Relaxed surfaces of LaPrNi8Ru2 (Pmmm)

Miller indices refer to the conventional cell with roughly a = 5.1 Å, b = 8.6 Å, c = 4.0 Å. A slab's termination, or an adsorbate's site, needn't be the most stable one. Unless it was free, the lattice is the bulk crystal's, which may come from another functional.

A (110) slab (3 La, 24 Ni, 3 Pr and 6 Ru atoms, net moment 20.7 μB), relaxed in r2SCAN with the first 12 atoms held:
36
Lattice="4.0323 0 0 0 10.0308 0 0 0 27.3859" pbc="T T F"
Pr 0 0.227 12.229
Ni 2.016 2.714 12.227
La 0 5.242 12.229
Ni 2.016 7.771 12.23
Ni 0 2.759 13.706
Ni 0 7.774 13.706
Ru 2.016 1.538 14.432
Ru 2.016 6.553 14.432
Ni 2.016 9.069 14.413
Ni 2.016 4.037 14.451
Ni 0 0.316 15.159
Ni 0 5.333 15.158
La 0 2.635 7.875
Pr 0 7.678 7.9
Ni 2.016 0.245 7.988
Ni 2.016 5.283 7.98
Ni 0 0.216 9.329
Ni 0 5.217 9.324
Ru 2.016 3.945 9.963
Ni 2.016 6.495 10.049
Ru 2.016 8.968 9.982
Ni 2.016 1.466 10.076
Ni 0 2.722 10.729
Ni 0 7.738 10.742
Pr 0 2.88 16.626
La 0 7.902 16.624
Ni 2.016 0.322 16.665
Ni 2.016 5.305 16.659
Ni 0 0.457 18.399
Ni 0 5.458 18.39
Ni 2.016 1.706 18.762
Ni 2.016 6.712 18.772
Ru 2.016 4.191 18.857
Ru 2.016 9.216 18.87
Ni 0 7.839 19.344
Ni 0 2.824 19.366

A (010) slab (2 La, 16 Ni, 2 Pr and 4 Ru atoms, net moment 14 μB), relaxed in r2SCAN with the first 12 atoms held:
24
Lattice="4.0323 0 0 0 5.1277 0 0 0 31.4621" pbc="T T F"
Ni 0 0 12.132
Ni 2.016 1.294 12.849
Ni 2.016 3.834 12.849
Ni 0 2.564 13.601
La 0 0 15.021
Ru 2.016 2.564 15.021
Ni 0 2.564 16.441
Ni 2.016 1.294 17.193
Ni 2.016 3.834 17.193
Ni 0 0 17.91
Ru 2.016 0 19.332
Pr 0 2.564 19.332
Ni 0 2.564 8.122
Ni 2.016 1.35 8.653
Ni 2.016 3.777 8.653
Ni 0 0 8.878
Ru 2.016 0 10.662
Pr 0 2.564 10.754
Ni 0 0 20.824
Ni 2.016 1.238 21.504
Ni 2.016 3.89 21.504
Ni 0 2.564 22.263
Ru 2.016 2.564 23.554
La 0 0 23.663

A (100) slab (3 La, 24 Ni, 3 Pr and 6 Ru atoms, net moment 19.8 μB), relaxed in r2SCAN with the first 12 atoms held:
36
Lattice="4.0323 0 0 0 8.6211 0 0 0 29.7291" pbc="T T F"
La 0 0 12.948
Ni 0 2.889 12.948
Ru 2.016 4.311 12.948
Ni 0 5.732 12.948
Ni 2.016 2.172 14.242
Ni 2.016 6.449 14.242
Ru 2.016 0 15.512
Ni 0 1.42 15.512
Pr 0 4.311 15.512
Ni 0 7.201 15.512
Ni 2.016 2.172 16.781
Ni 2.016 6.449 16.781
Ru 2.016 4.311 7.825
La 0 0 7.936
Ni 0 2.97 8.06
Ni 0 5.651 8.06
Ni 2.016 2.226 9.158
Ni 2.016 6.396 9.158
Ru 2.016 0 10.266
Ni 0 1.439 10.336
Ni 0 7.182 10.336
Pr 0 4.311 10.465
Ni 2.016 2.145 11.663
Ni 2.016 6.476 11.663
La 0 0 18.085
Ni 0 2.903 18.109
Ru 2.016 4.311 18.077
Ni 0 5.718 18.109
Ni 2.016 2.194 19.355
Ni 2.016 6.427 19.355
Ni 0 1.392 20.633
Ni 0 7.229 20.633
Ru 2.016 0 20.699
Pr 0 4.311 20.679
Ni 2.016 2.158 21.71
Ni 2.016 6.463 21.71

A (201) slab (5 La, 40 Ni, 5 Pr and 10 Ru atoms, net moment 32.9 μB), relaxed in r2SCAN with the first 24 atoms held:
60
Lattice="8.6211 0 0 0 9.5567 0 0 0 25.3861" pbc="T T F"
Ru 4.311 2.353 11.075
Ru 0 7.131 11.075
Ni 2.172 6.45 12.147
Ni 6.449 6.45 12.147
Ni 2.172 1.658 12.167
Ni 6.449 1.658 12.167
La 0 4.054 12.157
Ni 2.889 4.054 12.157
Ni 5.732 4.054 12.157
Ni 1.42 8.832 12.157
Pr 4.311 8.832 12.157
Ni 7.201 8.832 12.157
Ru 0 0.977 13.239
Ru 4.311 5.755 13.239
Ni 2.172 0.296 14.311
Ni 6.449 0.296 14.311
Ni 1.42 2.678 14.321
Pr 4.311 2.678 14.321
Ni 7.201 2.678 14.321
Ni 2.172 5.061 14.331
Ni 6.449 5.061 14.331
La 0 7.457 14.321
Ni 2.889 7.457 14.321
Ni 5.732 7.457 14.321
Pr 4.311 2.08 7.842
La 0 6.872 7.761
Ni 1.449 1.882 8.021
Ni 7.172 1.882 8.021
Ni 2.194 4.334 7.986
Ni 6.427 4.334 7.986
Ni 2.808 6.668 8.023
Ni 5.813 6.668 8.023
Ni 2.134 9.119 7.99
Ni 6.487 9.119 7.99
Ru 0 3.714 8.763
Ru 4.311 8.473 8.78
Ni 1.369 5.463 9.937
Ni 7.252 5.463 9.937
La 0 0.672 10.044
Ni 2.935 0.67 9.959
Ni 5.686 0.67 9.959
Ni 2.175 3.047 10.008
Ni 6.446 3.047 10.008
Ni 2.159 7.817 10.028
Ni 6.462 7.817 10.028
Pr 4.311 5.444 10.052
Ru 0 4.284 15.544
Ru 4.311 9.081 15.52
Ni 2.294 3.76 16.344
Ni 6.327 3.76 16.344
Ni 2.032 8.533 16.347
Ni 6.589 8.533 16.347
Ni 2.968 1.343 16.42
Ni 5.654 1.343 16.42
Ni 1.332 6.118 16.428
Ni 7.289 6.118 16.428
Pr 4.311 6.071 16.518
La 0 1.326 16.595
Ru 4.311 3.063 17.464
Ru 0 7.864 17.464

A (120) slab (8 La, 64 Ni, 8 Pr and 16 Ru atoms, net moment 54.2 μB), relaxed in r2SCAN:
96
Lattice="8.0645 0 0 0 13.3976 0 0 0 28.8383" pbc="T T F"
Ru 2.025 5.699 7.999
Pr 8.004 12.77 8.06
Ni 8.053 2.396 8.522
Ni 4.056 2.257 8.59
Ni 6.058 10.416 8.745
Ni 1.998 10.392 8.755
Ni 2.033 3.512 8.906
Ni 6.05 3.642 8.875
Ni 4.045 4.87 9.028
Ni 8.058 4.901 9.036
La 0.023 7.868 9.346
La 4.008 7.853 9.414
Ru 1.957 1.193 9.496
Ru 6.108 1.272 9.512
Ni 4.036 11.017 9.858
Ni 8.057 10.706 10.06
Ni 4.037 0.161 10.169
Ni 6.045 5.501 10.315
Ni 1.967 12.226 10.279
Ni 6.091 12.257 10.287
Ni 2.023 5.55 10.379
Ni 0.001 0.25 10.696
Ru 2.093 9.79 11.034
Ru 5.969 9.798 11.027
Pr 4.039 3.062 11.24
Pr 0.007 3.136 11.268
Ni 8.061 6.09 11.623
Ni 4.037 6.042 11.66
Ni 2.078 0.77 11.943
Ni 5.994 0.769 11.95
Ni 2.021 7.459 11.934
Ni 6.044 7.461 11.885
Ni 0.002 8.873 12.027
Ni 4.03 8.835 12.208
La 4.03 11.8 12.706
Ru 2.007 5.094 12.825
Ru 6.06 5.103 12.777
La 0.003 11.721 12.763
Ni 0.003 1.202 13.339
Ni 4.034 1.261 13.428
Ni 1.998 9.374 13.545
Ni 6.066 9.385 13.524
Ni 1.997 2.725 13.645
Ni 6.071 2.733 13.643
Ni 4.038 4.196 13.885
Ni 8.06 4.227 13.972
Ru 2.018 0.336 14.418
Ru 6.05 0.344 14.42
Pr 4.031 7.003 14.449
Pr 8.063 7.075 14.39
Ni 4.028 9.851 14.866
Ni 0.005 9.882 14.953
Ni 2.039 11.345 15.195
Ni 6.029 11.353 15.193
Ni 2.034 4.692 15.315
Ni 6.03 4.703 15.293
Ni 0.001 12.816 15.41
Ni 4.036 12.876 15.499
Ru 6.039 8.983 16.013
La 8.062 2.278 16.133
La 4.035 2.357 16.075
Ru 2.028 8.975 16.061
Ni 8.062 5.243 16.631
Ni 4.034 5.205 16.811
Ni 6.053 6.619 16.904
Ni 1.962 13.308 16.889
Ni 6.11 13.308 16.896
Ni 2.012 6.617 16.954
Ni 0.005 8.036 17.178
Ni 4.029 7.988 17.215
Pr 4.039 10.941 17.571
Pr 0.006 11.016 17.598
Ru 1.937 4.279 17.811
Ru 6.126 4.288 17.804
Ni 4.033 0.43 18.142
Ni 6.055 8.528 18.459
Ni 2.013 8.577 18.523
Ni 2.059 1.82 18.551
Ni 6 1.851 18.56
Ni 0.005 0.52 18.669
Ni 4.025 3.372 18.778
Ni 0.004 3.06 18.981
Ru 2.075 12.806 19.326
Ru 5.989 12.885 19.343
La 8.041 6.225 19.424
La 4.056 6.209 19.492
Ni 0.013 9.207 19.81
Ni 4.026 9.177 19.802
Ni 6.065 10.566 19.932
Ni 2.018 10.436 19.963
Ni 2.026 3.662 20.093
Ni 6.03 3.686 20.083
Ni 0.024 11.821 20.248
Ni 4.021 11.681 20.316
Pr 3.972 1.307 20.778
Ru 6.057 8.379 20.839

A (210) slab (5 La, 40 Ni, 5 Pr and 10 Ru atoms, net moment 34.3 μB), relaxed in r2SCAN with the first 24 atoms held:
60
Lattice="4.0323 0 0 0 17.9886 0 0 0 28.5253" pbc="T T F"
Ni 0 4.231 11.911
Ni 2.016 8.012 12.137
Ni 2.016 16.999 12.114
Ni 0 11.817 12.33
La 0 1.462 12.735
Ru 2.016 10.456 12.735
Ni 0 9.095 13.14
Ni 2.016 12.9 13.333
Ni 2.016 3.913 13.356
Ni 0 16.681 13.558
Pr 0 6.324 13.964
Ru 2.016 15.319 13.964
Ni 0 13.956 14.369
Ni 2.016 8.736 14.571
Ni 2.016 17.737 14.594
Ni 0 3.554 14.788
Ru 2.016 2.192 15.192
La 0 11.187 15.192
Ni 0 0.831 15.597
Ni 2.016 4.637 15.79
Ni 2.016 13.638 15.813
Ni 0 8.418 16.016
Ru 2.016 7.055 16.421
Pr 0 16.049 16.421
La 0 0.02 8.079
Ni 2.016 2.549 8.638
Ni 0 15.163 8.886
Pr 0 4.876 9.111
Ru 2.016 13.847 9.066
Ni 0 12.618 9.699
Ni 2.016 7.319 9.823
Ni 2.016 16.223 9.761
Ni 0 2.188 9.931
Ru 2.016 0.704 10.173
La 0 9.705 10.257
Ni 0 17.307 10.716
Ni 2.016 3.192 10.93
Ni 2.016 12.208 10.942
Ni 0 6.997 11.125
Ru 2.016 5.597 11.469
Pr 0 14.598 11.585
Ni 0 5.718 16.856
Ni 2.016 0.393 17.035
Ni 2.016 9.465 17.032
Ni 0 13.295 17.491
La 0 2.901 17.607
Ru 2.016 11.963 17.728
Ni 0 10.605 18.04
Ni 2.016 14.4 18.166
Ni 2.016 5.352 18.251
Ni 0 0.102 18.759
Pr 0 7.784 18.894
Ru 2.016 16.754 18.905
Ni 0 15.314 19.063
Ni 2.016 10.147 19.284
Ni 2.016 1.199 19.418
Ni 0 4.936 19.702
Ru 2.016 3.577 20.083
Ni 0 2.153 20.252
Ni 2.016 5.945 20.532
